Relaxed point defects in Co3C (Pnma)

Each is one defect in a periodic cell, named by the atoms that it adds and removes. Nearby atoms may have rearranged, and its site needn't be the most stable one. Unless it was free, the lattice is the bulk crystal's, which may come from another functional.

Ga in place of one Co atom (C24Co71Ga, net moment 91 μB), relaxed in r2SCAN:
96
Lattice="4.8984 -6.645 -4.4318 -4.8984 -6.645 -4.4318 0 -6.645 -17.7271" pbc="T T T"
C -0.683 -18.005 -24.184
Co 0.892 -17.057 -23.642
Co -0.179 -14.925 -22.854
C -1.864 -14.986 -21.895
C 3.033 -14.986 -21.933
Co 1.575 -16.157 -21.388
Co -3.341 -13.797 -21.427
Co 1.544 -13.76 -21.436
Co -0.878 -16.147 -20.651
Co -0.906 -13.742 -20.661
Co 2.604 -11.654 -20.67
Co -2.258 -11.621 -20.669
C 0.595 -14.933 -20.176
C -0.602 -11.621 -19.695
Ga -3.946 -12.881 -19.218
Co 0.891 -12.825 -19.209
Co 0.891 -10.425 -19.225
Co 3.376 -12.763 -18.518
Co -1.537 -10.385 -18.502
Co -0.187 -14.947 -18.424
Co -1.551 -12.782 -18.428
Co 3.333 -10.375 -18.409
Co -0.173 -8.3 -18.438
C 1.865 -11.611 -17.982
C -3.022 -11.321 -17.828
Co 1.574 -13.754 -17.009
Co 0.185 -11.651 -17.029
Co 1.551 -9.546 -16.995
Co -0.885 -13.754 -16.252
Co -0.893 -7.173 -16.273
Co -2.265 -11.673 -16.164
Co 2.649 -11.642 -16.231
Co -0.906 -9.553 -16.235
C 0.598 -14.93 -15.763
C 0.585 -8.43 -15.783
C -0.577 -11.655 -15.263
Co 0.899 -12.839 -14.782
Co 0.897 -10.441 -14.772
Co -2.625 -8.294 -14.803
Co 2.274 -8.336 -14.791
Co -4.002 -10.429 -14.74
Co -0.172 -14.96 -14.005
Co -1.553 -12.849 -14.019
Co -1.554 -10.445 -14.019
Co 3.345 -10.441 -14.018
Co -0.184 -8.327 -14.024
C -3.033 -11.652 -13.534
C 1.862 -11.653 -13.535
C -1.845 -8.307 -13.062
C 3.033 -8.295 -13.039
Co 0.179 -11.633 -12.591
Co -3.333 -9.5 -12.558
Co 1.559 -9.523 -12.567
Co 0.191 -5.001 -12.572
Co 1.568 -7.133 -12.524
Co -2.269 -11.628 -11.78
Co 2.631 -11.628 -11.78
Co -0.888 -9.51 -11.817
Co 4.014 -9.506 -11.811
Co -0.891 -7.11 -11.833
C 0.585 -8.321 -11.324
C -0.585 -11.639 -10.836
C -0.58 -4.977 -10.828
Co -2.622 -8.308 -10.378
Co 2.271 -8.316 -10.379
Co 0.895 -12.834 -10.34
Co 0.887 -10.437 -10.335
Co 0.888 -6.185 -10.343
Co -1.558 -10.43 -9.608
Co -0.176 -8.308 -9.569
Co -1.552 -6.191 -9.61
C -1.857 -8.308 -8.62
C 3.041 -8.285 -8.625
Co 0.179 -4.984 -8.157
Co 0.193 -11.65 -8.135
Co -3.342 -9.501 -8.13
Co 1.563 -9.498 -8.137
Co -3.332 -7.1 -8.137
Co 1.554 -7.101 -8.123
Co -0.889 -9.512 -7.392
Co -0.892 -7.108 -7.381
Co 4.013 -7.1 -7.378
C 0.585 -8.312 -6.897
C -0.586 -4.987 -6.404
Co 2.27 -8.278 -5.961
Co -2.627 -8.296 -5.939
Co 0.89 -6.178 -5.916
Co 0.898 -3.782 -5.916
Co -1.56 -6.183 -5.161
Co 3.347 -6.183 -5.164
Co -1.553 -3.786 -5.167
C -3.039 -4.995 -4.678
C 1.86 -4.993 -4.694
Co 0.186 -4.984 -3.723
Co -0.888 -2.849 -2.969
C 0.593 -1.643 -2.47

Ga in place of one C atom (C23Co72Ga, net moment 94.3 μB), relaxed in r2SCAN:
96
Lattice="4.8984 -6.645 -4.4318 -4.8984 -6.645 -4.4318 0 -6.645 -17.7271" pbc="T T T"
C -0.642 -18.267 -24.133
Co 0.726 -16.961 -23.798
Co -0.187 -14.921 -22.869
C -1.861 -14.982 -21.918
Co 1.556 -13.761 -21.467
Co -3.332 -13.739 -21.459
Co 1.562 -16.151 -21.406
Co -0.872 -13.755 -20.726
Co 2.62 -11.629 -20.68
Co -0.914 -16.143 -20.65
Co -2.274 -11.623 -20.576
C 0.59 -14.958 -20.206
C -0.562 -11.628 -19.701
Co -4.176 -12.942 -19.368
Co 0.953 -12.846 -19.261
Co 0.949 -10.413 -19.249
Co -1.297 -12.975 -18.489
Co 3.308 -12.843 -18.488
Co 3.305 -10.408 -18.476
Co -1.307 -10.274 -18.484
Co -0.14 -15.029 -18.435
Co -0.131 -8.224 -18.444
Ga -2.988 -11.633 -18.008
C 1.852 -11.632 -17.964
C -1.835 -8.438 -17.52
Co 1.546 -13.755 -17.007
Co 0.162 -11.634 -17.009
Co 1.539 -9.495 -16.981
Co -0.971 -7.145 -16.328
Co -0.894 -13.75 -16.208
Co 2.562 -11.633 -16.182
Co -0.883 -9.536 -16.181
Co -2.227 -11.646 -15.937
C 0.586 -14.944 -15.756
C 0.574 -8.268 -15.756
C -0.529 -11.628 -15.204
Co 0.898 -12.842 -14.755
Co -4.011 -10.458 -14.768
Co -2.631 -8.335 -14.812
Co 2.267 -8.311 -14.802
Co 0.912 -10.431 -14.735
Co -0.175 -14.96 -13.999
Co -1.535 -12.86 -13.958
Co -1.539 -10.424 -13.958
Co 3.334 -10.439 -14.012
Co -0.186 -8.328 -13.989
C 1.867 -11.653 -13.515
C -3.034 -11.648 -13.543
C 3.061 -8.264 -13.057
C -1.864 -8.315 -13.045
Co 0.185 -11.625 -12.578
Co 1.566 -9.501 -12.553
Co 1.569 -7.122 -12.556
Co -3.341 -9.512 -12.549
Co -0.062 -4.982 -12.533
Co -2.27 -11.632 -11.783
Co 2.632 -11.614 -11.771
Co -0.881 -9.506 -11.792
Co 4.004 -9.505 -11.814
Co -0.917 -7.118 -11.81
C 0.589 -8.28 -11.321
C -0.581 -11.608 -10.838
C -0.616 -5.01 -10.764
Co -2.631 -8.315 -10.396
Co 2.274 -8.302 -10.378
Co 0.912 -12.785 -10.345
Co 0.903 -10.409 -10.347
Co 0.878 -6.211 -10.324
Co -1.564 -10.427 -9.621
Co -0.179 -8.312 -9.569
Co -1.571 -6.211 -9.578
C -1.873 -8.213 -8.651
C 3.045 -8.275 -8.616
Co 0.169 -11.627 -8.166
Co -3.344 -9.495 -8.168
Co 1.562 -9.511 -8.173
Co 0.183 -4.986 -8.162
Co -3.35 -7.091 -8.103
Co 1.551 -7.116 -8.106
Co -0.969 -9.471 -7.459
Co -0.884 -7.084 -7.354
Co 4.018 -7.104 -7.345
C 0.572 -8.35 -6.904
C -0.587 -4.98 -6.411
Co 2.269 -8.292 -5.954
Co -2.626 -8.279 -5.949
Co 0.895 -6.174 -5.912
Co 0.884 -3.777 -5.925
Co -1.552 -6.162 -5.159
Co 3.334 -6.167 -5.189
Co -1.551 -3.782 -5.171
C 1.856 -4.964 -4.697
C -3.028 -4.961 -4.633
Co 0.182 -4.982 -3.74
Co -0.875 -2.854 -3.001
C 0.597 -1.68 -2.478
